Relaxed surfaces of La3SbO3 (C2/m)

Miller indices refer to the conventional cell with roughly a = 13.9 Å, b = 4.1 Å, c = 12.3 Å, beta = 118.5°. A slab's termination, or an adsorbate's site, needn't be the most stable one. Unless it was free, the lattice is the bulk crystal's, which may come from another functional.

A (100) slab (12 La, 12 O and 4 Sb atoms), relaxed in r2SCAN:
28
Lattice="4.1227 0 0 0 12.3791 0 0 0 26.2693" pbc="T T F"
O 0 2.418 7.949
La 0 4.753 8.638
Sb 2.061 7.586 8.603
La 0 10.148 8.608
La 2.061 1.639 8.752
O 2.061 11.415 8.912
O 2.061 3.897 9.4
O 0 5.241 10.929
O 0 10.026 10.943
La 0 7.535 11.34
La 2.061 11.251 11.454
Sb 0 1.455 11.587
La 2.061 4.327 11.751
O 2.061 7.04 12.476
O 2.061 11.055 13.793
La 2.061 1.388 14.519
Sb 0 4.26 14.682
La 2.061 6.843 14.816
La 0 10.56 14.93
O 0 0.474 15.341
O 0 8.068 15.326
O 2.061 1.818 16.87
O 2.061 6.679 17.357
La 2.061 4.076 17.517
La 0 0.962 17.631
La 0 7.947 17.661
Sb 2.061 10.508 17.667
O 0 3.297 18.32

A (10-2) slab (24 La, 24 O and 8 Sb atoms), relaxed in r2SCAN with the first 28 atoms held:
56
Lattice="4.1227 0 0 0 24.3996 0 0 0 26.3729" pbc="T T F"
O 2.061 9.799 10.912
O 0 20.174 10.944
O 0 0.699 11.079
La 0 22.76 11.145
La 2.061 7.49 11.521
La 2.061 1.814 11.581
Sb 0 4.538 11.597
Sb 2.061 13.641 11.683
La 0 16.365 11.699
La 0 10.69 11.759
La 2.061 19.819 12.135
O 2.061 17.48 12.201
O 2.061 22.405 12.337
O 0 8.381 12.368
O 2.061 1.995 14.036
O 0 16.019 14.005
La 2.061 4.58 14.238
O 2.061 6.919 14.172
La 0 13.71 14.614
La 0 8.034 14.674
Sb 2.061 10.758 14.689
Sb 0 19.862 14.776
La 2.061 22.586 14.792
La 2.061 16.91 14.852
La 0 1.64 15.228
O 0 23.7 15.294
O 0 4.226 15.429
O 2.061 14.601 15.46
O 0 3.469 7.85
O 2.061 14.201 8.033
La 2.061 16.519 8.183
La 0 1.295 8.527
O 2.061 18.86 8.517
Sb 2.061 22.732 8.481
La 2.061 4.45 8.582
Sb 0 7.351 8.609
La 0 20.041 8.604
La 2.061 9.933 8.661
La 0 13.528 8.993
O 0 11.169 9.066
O 0 16.204 9.188
O 2.061 2.121 9.262
O 2.061 22.279 17.111
O 0 8.195 17.185
O 0 13.23 17.306
La 0 10.871 17.38
La 2.061 14.467 17.712
La 0 4.359 17.769
Sb 0 17.049 17.764
La 2.061 19.95 17.791
La 0 23.105 17.846
Sb 2.061 1.668 17.892
O 2.061 5.54 17.855
La 2.061 7.881 18.19
O 2.061 10.198 18.34
O 0 20.93 18.523

A (31-2) slab (24 La, 24 O and 8 Sb atoms), relaxed in r2SCAN:
56
Lattice="9.3004 0 0 0.6172 11.0848 0 0 0 27.4623" pbc="T T F"
O 1.946 7.045 8.503
O 2.963 3.053 8.561
O 0.526 0.092 8.741
Sb 6.995 3.255 8.935
Sb 5.887 8.2 8.923
La 8.277 10.513 9.117
La 0.768 2.446 9.179
La 9.07 6.522 9.205
La 3.288 5.392 9.261
La 2.475 9.24 9.273
La 4.316 1.614 9.402
O 1.142 4.74 9.955
O 9.544 8.806 9.983
O 3.661 11.049 10.631
O 7.558 10.742 11.315
O 0.351 2.23 11.472
O 8.618 6.415 11.461
La 5.395 9.721 11.858
La 7.373 1.967 12.125
Sb 3.063 7.294 12.104
Sb 4.162 3.177 12.203
La 6.395 5.876 12.161
La 0.726 4.66 12.303
La 9.008 8.654 12.293
La 1.86 0.791 12.568
O 7.81 4.115 12.99
O 6.801 8.22 13.024
O 0.868 10.387 13.622
O 4.184 10.554 13.84
O 6.934 1.637 14.438
O 5.926 5.742 14.472
La 2.574 9.066 14.894
La 4.728 1.202 15.17
La 3.709 5.196 15.16
La 7.34 3.98 15.302
Sb 9.573 6.679 15.259
La 6.362 7.889 15.337
Sb 1.372 2.562 15.358
La 8.34 0.136 15.605
O 5.117 3.442 16.001
O 4.084 7.627 15.99
O 6.794 10.199 16.147
O 1.392 9.893 16.832
O 4.192 1.051 17.479
O 3.293 5.117 17.507
La 9.419 8.242 18.061
La 1.96 0.616 18.189
La 1.146 4.465 18.201
La 4.666 3.335 18.257
La 3.667 7.41 18.283
La 6.075 10.428 18.345
Sb 7.849 1.657 18.539
Sb 6.741 6.601 18.527
O 3.909 9.765 18.721
O 1.472 6.803 18.901
O 2.489 2.812 18.959

A (20-3) slab (36 La, 36 O and 12 Sb atoms), relaxed in r2SCAN with the first 30 atoms held:
84
Lattice="8.2455 0 0 -2.0614 18.4405 0 0 0 27.9153" pbc="T T F"
Sb 2.061 13.7 11.912
Sb 6.184 13.7 11.912
O 2.061 1.824 12.278
O 6.184 1.824 12.278
La 0 16.383 12.384
La 4.123 16.383 12.384
La 2.061 4.339 12.91
La 6.184 4.339 12.91
O 2.061 17.398 13.066
O 6.184 17.398 13.066
O 2.061 6.656 13.238
O 6.184 6.656 13.238
La 0 1.275 13.393
La 4.123 1.275 13.393
La 0 7.671 13.919
La 4.123 7.671 13.919
O 0 3.79 14.025
O 4.123 3.79 14.025
Sb 2.061 10.354 14.392
Sb 6.184 10.354 14.392
O 0 15.655 14.599
O 4.123 15.655 14.599
La 0 13.276 14.812
La 4.123 13.276 14.812
La 2.061 16.391 15.583
La 6.184 16.391 15.583
O 2.061 14.013 15.796
O 6.184 14.013 15.796
Sb 2.061 0.873 16.004
Sb 6.184 0.873 16.004
Sb -0.001 8.326 7.945
La 1.939 10.787 8.385
La 6.306 10.788 8.386
O 2.074 14.9 8.416
O 6.171 14.896 8.412
O 4.122 11.687 8.796
La 2.084 17.194 8.924
La 6.161 17.19 8.913
O 0 11.851 8.993
La 4.122 14.082 9.243
La 0 14.196 9.302
O -0.004 0.956 9.631
O 4.126 0.956 9.656
O -0.003 16.693 9.854
O 4.125 16.654 9.874
La 2.057 2.119 9.957
La 6.188 2.132 9.952
Sb 4.12 4.767 10.298
Sb 0.002 4.695 10.351
O 2.115 10.04 10.459
O 6.13 10.04 10.459
La 1.993 7.558 10.724
La 6.252 7.558 10.723
La 0 10.756 11.535
O 4.123 8.349 11.621
La 4.123 10.746 11.556
O 0 8.386 11.717
La 4.123 3.527 16.441
La 0.001 3.632 16.444
O 0 7.327 16.368
O 4.122 7.36 16.469
La 4.124 9.944 17.032
La -0.002 9.999 17.079
O 2.123 4.508 17.189
O 6.123 4.506 17.188
O -0.006 12.337 17.329
O 4.128 12.333 17.32
La 1.969 6.937 17.564
La 6.276 6.935 17.564
O 2.062 9.256 17.873
O 6.183 9.251 17.874
La 2.07 13.423 17.971
La 6.175 13.443 17.976
Sb 0.022 15.955 18.453
Sb 4.101 15.957 18.455
O 0.001 2.59 18.552
O 4.123 2.852 18.778
La 0.001 0.24 18.928
La 4.122 0.343 18.971
La 1.966 3.329 19.489
La 6.281 3.327 19.488
O 2.047 1.092 19.835
O 6.199 1.091 19.834
Sb 0 5.969 20.008
